Relaxed structures: amorphous Ga22Te53S25

A learned potential made each cell by melting and quenching, and DFT then relaxed it at 0 K.

A cell of the glass, with its volume free (22 Ga, 25 S and 53 Te atoms), relaxed in r2SCAN+rVV10:
100
Lattice="14.569 0 0 0 14.569 0 0 0 14.569" pbc="T T T"
Te 5.356 5.871 0.118
Te 10.377 4.222 0.403
S 8.146 0.925 0.487
Te 4.402 2.525 0.456
Ga 8.14 9.15 0.609
Te 0.243 4.912 0.702
Ga 11.056 6.736 0.79
S 9.884 10.535 0.935
Te 3.389 14.516 1.047
S 13.411 10.686 1.238
Te 12.071 2.551 1.734
Te 2.119 11.318 1.916
Te 6.121 13.429 1.939
Te 1.028 7.389 2.081
Te 7.415 3.506 2.375
Ga 13.323 8.822 2.421
Te 5.166 6.943 2.667
Te 4.697 11.116 2.691
S 11.526 7.528 2.797
Te 7.456 8.505 3.13
Te 1.708 2.368 3.286
Te 8.31 12.006 3.441
Te 9.484 5.012 3.558
Te 0.047 5.953 4.28
Te 5.689 3.819 4.441
Te 2.545 4.704 4.46
Te 0.35 11.987 4.58
Te 2.25 0.08 4.928
Te 13.703 9.448 5.016
Te 13.309 2.114 5.075
Te 11.02 12.911 5.254
Te 8.251 6.382 5.588
Te 2.55 9.179 5.565
Te 11.051 10.129 5.664
Te 4.55 11.471 5.722
Te 6.227 1.44 5.809
Te 7.392 12.532 6.02
Te 10.781 1.472 6.075
Te 4.573 7.409 6.198
Ga 0.188 0.45 6.519
Te 6.42 9.716 6.748
Te 13.342 12.862 6.998
Te 3.942 2.065 7.18
Te 14.411 4.407 7.3
Te 11.361 4.854 7.558
Te 8.435 4.617 7.831
Te 1.616 10.626 8.018
S 8.838 8.49 8.184
S 0.973 1.223 8.588
Te 4.554 4.387 8.593
Te 12.533 9.112 8.584
Te 11.589 0.706 8.683
Ga 13.551 2.476 8.963
Te 1.206 6.216 9.001
Te 7.631 0.415 9.106
S 10.041 12.007 9.077
S 3.875 13.577 9.29
Ga 8.349 6.711 9.474
Ga 10.149 9.814 9.488
Te 3.437 9.305 9.573
Ga 11.964 5.399 10.007
Ga 1.705 14.156 10.129
S 6.593 11.196 10.182
S 0.577 12.19 10.169
Ga 5.362 0.534 10.316
Ga 8.342 12.779 10.312
Te 13.686 7.372 10.46
Ga 4.332 11.619 10.457
Te 6.166 7.074 10.797
S 13.325 3.679 10.942
S 13.069 0.091 11.125
Te 4.547 3.031 11.076
S 9.959 5.893 11.076
Ga 6.979 9.394 11.631
S 9.337 9.559 11.708
S 2.073 0.885 11.923
Te 7.183 3.439 11.94
S 10.161 2.042 12.166
Ga 12.394 1.952 12.226
S 12.076 11.163 12.294
Ga 1.165 11.53 12.32
S 5.686 14.331 12.475
Ga 10.134 7.626 12.574
S 3.456 11.804 12.597
S 8.649 12.926 12.62
S 0.696 9.384 12.731
Te 1.565 5.496 12.854
Ga 12.96 13.247 12.905
Ga 3.454 14.073 13.051
Ga 9.649 0.299 13.474
S 12.234 7.645 13.536
Te 3.333 7.475 13.624
Ga 6.485 1.622 13.684
Ga 13.305 9.809 13.742
Ga 10.329 11.775 13.694
S 0.377 12.971 13.864
Te 6.035 9.953 13.974
Te 13.996 2.048 14.379
S 8.874 7.076 14.401
S 11.38 13.747 14.543

A cell of the glass, with its volume free (22 Ga, 25 S and 53 Te atoms), relaxed in r2SCAN+rVV10:
100
Lattice="14.6526 0 0 0 14.6526 0 0 0 14.6526" pbc="T T T"
Te 14.153 3.448 0.095
Te 14.409 8.636 0.134
Te 4.712 14.421 0.13
Te 8.218 8 0.263
Te 12.242 0.643 0.478
Ga 7.378 10.446 0.457
S 5.106 10.46 1.076
Te 1.225 1.759 1.584
Ga 8.051 0.673 1.94
Te 6.599 2.814 1.902
Te 4.335 6.731 2.107
Te 12.601 7.955 2.217
Te 8.92 11.716 2.161
Ga 1.429 11.669 2.29
Te 7.005 7.158 2.605
S 1.563 9.381 2.797
Te 13.587 12.105 2.803
S 10.086 5.118 2.966
S 9.893 1.328 3.088
Ga 4.794 11.654 3.085
S 2.99 12.987 3.129
Ga 8.765 3.326 3.474
Te 13.99 5.792 3.497
Te 6.813 13.478 3.526
Ga 14.064 9.727 3.691
Te 9.597 9.48 3.79
Te 4.86 1.152 3.878
Ga 3.462 8.464 3.86
Te 13.169 1.77 4.042
Te 1.089 2.827 4.194
Ga 11.625 5.109 4.616
S 4.747 10.117 4.755
Te 10.018 13.571 5.177
S 2.469 7.063 5.51
S 7.957 3.659 5.551
Ga 6.156 2.396 5.824
Te 10.143 7.013 5.807
Ga 0.142 7.107 5.789
S 13.963 9.204 5.847
S 6.146 6.778 5.85
S 4.179 3.788 5.96
Te 11.846 2.951 6.078
Te 9.473 11.022 6.127
Te 12.62 13.441 6.07
Te 3.469 0.012 6.319
Ga 4.172 5.962 6.625
Te 6.404 8.865 7.047
S 0.807 2.84 7.133
Ga 2.999 2.376 7.374
S 13.717 6.017 7.438
Te 1.88 10.296 7.42
Te 6.224 0.521 7.589
Te 10.886 8.565 8.002
Te 12.402 0.374 8.292
Te 8.887 1.439 8.321
Te 7.747 5.265 8.296
Ga 0.053 4.36 8.623
S 4.185 6.346 8.885
S 0.781 8.81 8.943
S 3.61 11.162 8.925
Te 6.928 11.441 9.181
Te 7.824 7.832 9.283
S 3.703 2.354 9.511
Te 13.947 12.975 9.532
Te 11.809 6.434 9.645
Ga 2.215 7.239 9.673
Te 9.566 12.142 9.703
Te 1.286 0.282 9.794
Te 12.783 3.348 10.126
Te 8.91 3.589 10.242
Ga 3.521 4.447 10.238
S 1.316 5.246 10.409
Ga 8.829 14.57 10.516
Ga 2.738 10.71 10.94
S 6.747 0.145 11.32
S 0.627 11.315 11.443
S 10.513 1.024 11.573
Ga 6.228 10.653 11.588
Te 0.1 2.039 11.731
Te 9.811 6.38 11.674
Te 11.583 9.874 11.715
Te 5.773 8.099 11.993
Te 2.994 8.289 12.043
S 4.363 11.891 12.086
Te 5.058 4.662 12.318
Te 2.737 0.173 12.415
Te 13.47 7.755 12.412
Te 13.123 13.844 12.916
Ga 1.016 12.937 13.021
S 7.659 11.603 13.127
Ga 6.856 13.864 13.307
Ga 10.086 1.361 13.743
Te 11.329 5.315 13.772
Te 11.759 11.459 13.862
Te 3.406 3.523 14.175
Te 9.147 3.705 14.392
Ga 4.03 11.961 14.371
Te 1.464 5.497 14.589
S 1.809 11.464 14.623
S 8.701 14.346 14.635

A cell of the glass, with its volume free (22 Ga, 25 S and 53 Te atoms), relaxed in r2SCAN+rVV10:
100
Lattice="14.5477 0 0 0 14.5477 0 0 0 14.5477" pbc="T T T"
Ga 7.058 13.858 0.371
Ga 10.604 4.538 0.545
S 8.5 5.282 0.533
Te 9.421 8.895 0.593
S 8.512 1.194 0.699
Te 2.883 11.344 0.911
Te 12.372 14.381 0.856
Te 6.795 9.405 0.977
Te 10.516 11.455 1.013
Te 14.273 5.794 1.553
Te 14.474 1.462 1.682
Te 3.297 8.128 1.882
Te 13.801 9.592 1.913
Ga 10.428 1.083 2.033
Te 2.44 3.634 2.045
Te 4.422 5.622 2.401
S 10.977 3.365 2.521
S 6.651 12.992 2.486
Te 0.638 11.792 2.624
Ga 13.297 3.546 2.711
Ga 4.366 12.47 2.772
S 3.295 14.415 3.135
Te 5.608 2.529 3.386
Te 6.321 8.11 3.439
Te 11.57 11.16 3.586
Te 10.478 6.894 3.778
Ga 6.802 0.317 3.94
Te 14.332 7.502 3.903
Te 9.43 0.434 4.499
Te 7.584 4.078 4.517
Te 2.377 8.788 4.475
S 14.1 4.085 4.73
Te 13.331 0.022 4.852
Te 8.63 8.602 4.862
Te 9.358 12.179 4.931
Te 4.514 10.879 4.962
Ga 3.447 14.522 5.382
Ga 13.101 2.403 5.832
S 5.775 14.101 5.911
S 2.193 1.71 6.045
Te 10.574 3.057 6.178
Te 10.766 5.772 6.384
Te 2.527 12.272 6.361
Te 4.956 6.613 6.514
Te 13.387 10.843 6.605
Ga 6.516 4.458 6.86
Te 2.508 5.421 7.02
Ga 13.173 13.44 7.171
Te 10.881 9.977 7.314
S 5.007 2.821 7.435
Te 13.418 6.626 7.547
Ga 6.011 0.79 7.857
Ga 1.175 1.337 7.991
S 13.86 2.693 8
Te 2.448 9.614 8.249
S 11.394 14.209 8.362
S 0.574 13.724 8.544
S 8.1 0.952 8.637
S 7.878 4.935 8.698
Te 6.765 8.352 8.675
Ga 3.603 3.904 8.926
Te 5.31 10.974 8.928
Ga 12.239 1.551 9.224
Te 1.421 7.263 9.199
Te 11.61 8.003 9.164
Te 4.324 13.731 9.291
Te 8.143 11.908 9.477
Ga 8.505 2.908 9.703
S 10.82 3.303 9.73
S 2.265 2.246 9.829
Ga 6.363 6.129 10.086
S 4.442 5.084 10.619
Te 12.132 11.99 10.553
Ga 14.148 13.615 10.716
Te 8.309 9.42 10.851
S 13.336 1.166 11.228
Ga 0.463 2.773 11.328
S 13.919 4.705 11.285
Te 5.808 0.496 11.398
Te 2.298 11.262 11.414
Te 13.994 8.176 11.46
Ga 11.723 4.234 11.657
Ga 8.045 13.396 11.679
S 9.934 0.057 11.753
S 10.568 6.17 11.939
Te 7.54 3.215 12.118
S 7.074 7.019 12.061
Te 3.977 8.089 12.676
Te 12.739 10.373 12.669
Te 4.691 10.835 12.795
Te 1.196 13.353 12.765
Ga 8.584 5.55 12.854
Ga 9.419 1.69 13.151
S 1.62 2.12 13.186
Te 1.386 8.036 13.542
S 11.336 2.925 13.55
S 7.76 12.202 13.568
Te 4.813 0.262 13.946
Te 2.921 3.986 13.908
Te 12.196 6.532 14.459

A cell of the glass, with its volume free (22 Ga, 25 S and 53 Te atoms), relaxed in r2SCAN+rVV10:
100
Lattice="14.485 0 0 0 14.485 0 0 0 14.485" pbc="T T T"
Te 6.033 13.194 0.167
Te 3.255 0.436 0.334
S 5.84 9.192 0.521
Ga 11.721 9.727 0.667
Te 9.512 8.235 0.83
Ga 12.727 3.588 0.888
Ga 14.271 6.81 0.949
Te 2.412 7.182 0.88
Te 6.395 5.807 1.047
Te 6.811 3.041 1.601
S 13.726 8.988 1.606
Te 8.089 0.068 1.749
Ga 9.379 3.599 1.727
Ga 5.306 11.109 1.705
Te 0.989 14.063 1.733
S 3.049 10.944 2.049
Te 10.91 11.809 1.997
Te 3.104 3.202 2.217
Te 12.759 1.216 2.336
S 13.619 5.118 2.264
Ga 3.043 8.763 2.89
Te 9.238 5.958 2.961
Te 10.19 1.769 3.452
Te 5.379 7.802 3.685
Te 6.882 10.894 3.748
Te 3.986 1.017 3.763
Ga 13.936 9.105 3.922
Te 2.348 4.95 4.226
Te 10.357 10.175 4.161
Te 7.487 13.542 4.299
S 14.079 11.431 4.429
Te 14.255 2.017 4.636
S 1.602 8.654 4.661
Te 12.269 7.79 5.342
Te 9.826 4.789 5.396
Te 4.65 5.747 5.442
Ga 12.085 11.527 5.524
Te 3.615 11.893 5.745
S 11.218 13.71 5.721
Te 7.532 2.587 5.78
Ga 1.306 10.733 5.86
Te 4.705 2.01 6.193
Te 8.345 7.068 6.269
Ga 13.022 0.57 6.381
Te 13.896 5.827 6.47
Te 6.718 9.788 7.436
S 14.448 13.689 7.441
Te 1.524 2.912 7.536
S 12.105 2.366 7.692
S 11.539 10.745 7.665
Ga 10.44 12.801 7.74
Te 7.8 12.896 7.716
S 0.753 9.694 7.76
Te 4.188 8.584 8.002
Te 3.706 13.26 8.127
Te 8.087 1.284 8.324
Te 9.952 7.329 8.446
Ga 14.345 6.64 8.873
Ga 13.499 10.414 8.956
Ga 13.957 2.788 9.095
Ga 10.658 1.533 9.248
Te 6.262 4.977 9.213
S 2.141 6.708 9.229
Ga 13.6 13.695 9.488
S 11.245 13.835 9.604
Te 3.089 3.666 9.667
Te 8.97 5.086 9.839
Ga 5.59 7.416 9.906
S 12.943 8.258 9.896
Te 3.016 11.182 9.912
S 13.458 4.795 10.198
Te 7.538 9.238 10.15
Te 4.301 1.271 10.617
S 13.961 11.819 10.633
S 14.256 1.098 10.695
Te 7.713 14.253 11.034
S 10.807 2.596 11.23
Te 5.518 11.168 11.441
Ga 2.354 6.991 11.465
S 1.231 8.996 11.864
Te 9.531 12.349 11.88
S 4.569 7.355 12.027
Ga 13.45 8.5 12.152
Ga 12.596 1.63 12.257
Ga 14.354 4.852 12.324
Te 2.899 12.803 12.406
Te 8.042 2.207 12.454
S 2.027 5.166 12.694
Te 9.414 7.419 12.681
S 12.078 10.076 12.942
Te 5.296 2.374 13.026
Te 7.501 5.415 12.985
Ga 4.598 9.363 13.154
S 13.143 6.565 13.376
S 14.038 2.933 13.544
Te 7.92 11.022 13.665
Te 2.157 10.05 14.031
Te 11.772 14.365 14.008
Te 14.08 12.844 14.153
S 10.706 3.74 14.427

A cell of the glass, with its volume free (22 Ga, 25 S and 53 Te atoms), relaxed in r2SCAN+rVV10:
100
Lattice="14.5937 0 0 0 14.5937 0 0 0 14.5937" pbc="T T T"
Te 8.516 5.367 0.059
Te 10.547 7.397 0.247
S 5.982 7.871 0.358
Ga 1.791 14.561 0.499
Te 0.009 1.854 0.673
Ga 5.373 0.117 0.819
Ga 3.26 5.139 0.981
Te 0.008 10.6 1.025
S 5.814 12.38 1.098
S 5.206 4.174 1.373
Ga 3.673 11.63 1.413
Te 12.259 0.287 1.537
Ga 14.531 6.236 1.95
S 12.962 4.665 2.278
Te 11.965 11.752 2.438
S 2.284 13.199 2.439
Ga 5.782 8.644 2.465
S 3.651 9.685 2.718
S 5.301 0.969 2.918
S 2.134 5.955 2.881
Te 14.164 8.592 3.225
Te 11.403 9.035 3.23
Ga 6.864 12.233 3.163
Te 7.871 9.881 3.404
Te 8.274 3.851 3.519
Ga 5.766 4.661 3.469
Te 8.227 14.394 3.554
Ga 3.887 14.131 3.865
S 5.594 6.901 4.021
Ga 12.284 0.272 4.066
S 1.047 2.836 4.106
Ga 13.56 3.869 4.268
Te 10.547 5.68 4.647
Te 10.422 12.967 4.599
Ga 2.546 4.535 4.683
Ga 3.836 10.566 4.85
S 5.158 12.451 4.782
S 4.534 3.614 5.033
S 14.228 14.013 5.032
S 11.985 2.343 5.072
S 1.782 11.402 5.467
Ga 0.968 1.183 5.677
Te 13.286 6.057 5.762
S 3.037 0.27 5.951
Ga 4.705 7.222 6.119
Te 8.407 3.129 6.215
S 4.766 9.42 6.506
Te 9.208 7.252 6.64
Te 2.259 6.171 6.797
Te 12.798 10.683 6.83
Te 6.164 1.67 6.934
Te 7.831 12.535 7.121
Ga 2.535 12.841 7.109
Ga 13.527 13.138 7.101
Ga 12.61 1.963 7.27
Te 0.735 9.656 7.318
S 0.271 2.296 7.558
Te 6.225 6.03 7.881
S 11.824 14.503 7.854
Ga 12.326 5.496 8.143
S 11.31 3.452 8.347
S 10.77 7.119 8.525
S 0.722 13.227 8.533
Te 7.692 0.221 8.687
Te 3.847 4.741 8.745
Te 4.365 11.893 8.694
Te 7.53 8.993 8.782
Te 9.343 11.207 8.97
Ga 0.814 0.821 9.358
Te 3.306 1.393 9.724
Te 13.916 8.452 9.659
Te 14.268 5.689 9.886
Te 3.622 8.599 10.205
Ga 12.085 14.582 10.245
Te 8.564 4.76 10.293
Te 6.528 2.938 10.44
Ga 10.552 3.124 10.594
Te 12.213 12.015 10.807
S 13.871 1.207 10.911
Te 3.966 13.564 10.892
S 10.223 0.975 11.057
Te 1.291 9.394 11.438
Te 7.788 8.413 11.463
Te 3.695 6.155 11.582
Te 6.126 10.541 12.051
Te 11.118 6.897 12.184
Te 7.633 12.871 12.248
Te 12.159 4.295 12.432
Te 6.041 3.136 13.161
Te 11.721 12.87 13.377
Te 3.098 11.296 13.461
Te 0.72 12.699 13.514
Te 13.247 9.022 13.77
Te 1.816 3.85 13.866
S 3.668 0.542 14.016
Te 0.321 6.454 13.961
Te 9.328 11.769 14.149
Te 7.518 1.089 14.233
Te 3.612 7.488 14.282
Te 10.378 3.373 14.46

A cell of the glass, with its volume free (22 Ga, 25 S and 53 Te atoms), relaxed in r2SCAN+rVV10:
100
Lattice="14.5474 0 0 0 14.5474 0 0 0 14.5474" pbc="T T T"
S 11.778 0.832 0.058
Te 4.868 3.07 0.052
S 14.225 12.276 0.347
Te 12.718 8.692 0.415
Te 3.655 10.896 0.73
Te 7.695 8.247 0.814
Te 8.294 2.532 1.205
S 13.549 3.988 1.166
Ga 0.457 14.174 1.202
Te 4.079 6.526 1.471
Te 7.413 14.444 1.683
Ga 12.402 2.151 1.753
Te 11.193 6.989 1.785
Te 9.395 10.942 1.958
Te 1.458 9.77 2.101
S 2.289 13.728 2.662
Te 5.563 10.948 2.844
Te 9.724 13.578 2.925
S 13.827 0.591 2.963
Ga 0.095 4.271 3.132
Te 10.221 2.466 3.23
Te 2.466 3.234 3.247
Ga 2.548 7.593 3.278
Te 6.772 7.765 3.449
Ga 1.167 11.953 3.661
S 0.547 6.529 3.801
Ga 1.429 1.013 3.87
Te 8.463 5.54 3.927
Te 13.224 9.355 4.077
Te 13.146 12.096 4.056
S 6.744 2.296 4.507
Te 12.822 3.631 4.945
S 3.859 7.9 5.076
Ga 4.31 10.14 5.088
S 4.977 13.808 5.216
Te 9.902 10.399 5.319
Te 7.619 11.982 5.325
Te 10.722 6.683 5.497
Ga 7.359 3.977 5.835
Te 2.086 11.22 6.022
Ga 5.681 1.187 6.088
S 1.705 0.712 6.237
Ga 0.586 6.471 6.156
Ga 3.226 13.502 6.572
S 10.204 14.527 6.568
Te 13.23 8.276 6.714
Te 3.409 2.568 6.794
S 9.396 3.462 6.883
Te 0.025 4.079 6.999
Te 6.094 10.355 6.981
S 5.703 4.545 7.324
Te 2.709 7.004 7.586
Te 9.038 7.365 7.609
Ga 9.117 1.415 7.918
Te 11.852 13.382 7.857
Te 10.626 10.822 7.994
S 6.839 1.029 8.137
S 13.14 1.47 8.549
Ga 9.733 5.061 8.57
S 0.38 12.808 8.766
S 3.9 13.711 8.823
Ga 6.366 3.164 9
S 11.923 4.877 9.073
Ga 3.442 1.424 9.246
Te 8.146 11.907 9.325
S 3.059 10.22 9.416
Te 1.633 5.433 9.663
Ga 14.461 0.177 9.828
Ga 2.28 12.284 9.828
Ga 12.162 2.848 10.091
Te 6.966 8.564 10.125
Te 9.684 1.645 10.527
S 4.8 2.663 10.518
Te 8.231 4.19 10.567
S 1.623 1.502 10.673
Te 14.012 6.774 10.739
Ga 4.795 10.104 10.842
Te 10.186 12.999 10.922
Te 5.255 6.577 11.238
Te 5.812 12.567 11.162
Te 13.299 10.433 11.493
S 13.22 14.173 11.71
Te 10.836 7.073 11.896
S 13.188 3.348 12.023
S 2.141 12.641 12.157
Te 0.795 8.691 12.273
Te 9.001 9.161 12.304
Ga 2.373 0.373 12.609
Te 3.291 4.399 12.642
Ga 14.413 12.451 12.679
Te 4.43 8.676 13.054
Ga 13.362 1.442 13.165
Te 7.021 11.556 13.447
Te 8.842 13.627 13.431
Te 4.81 0.541 13.49
Te 10.481 5.327 14.065
S 0.954 1.275 14.196
Te 7.641 5.791 14.208
Te 11.001 10.8 14.186
Te 1.844 5.953 14.429
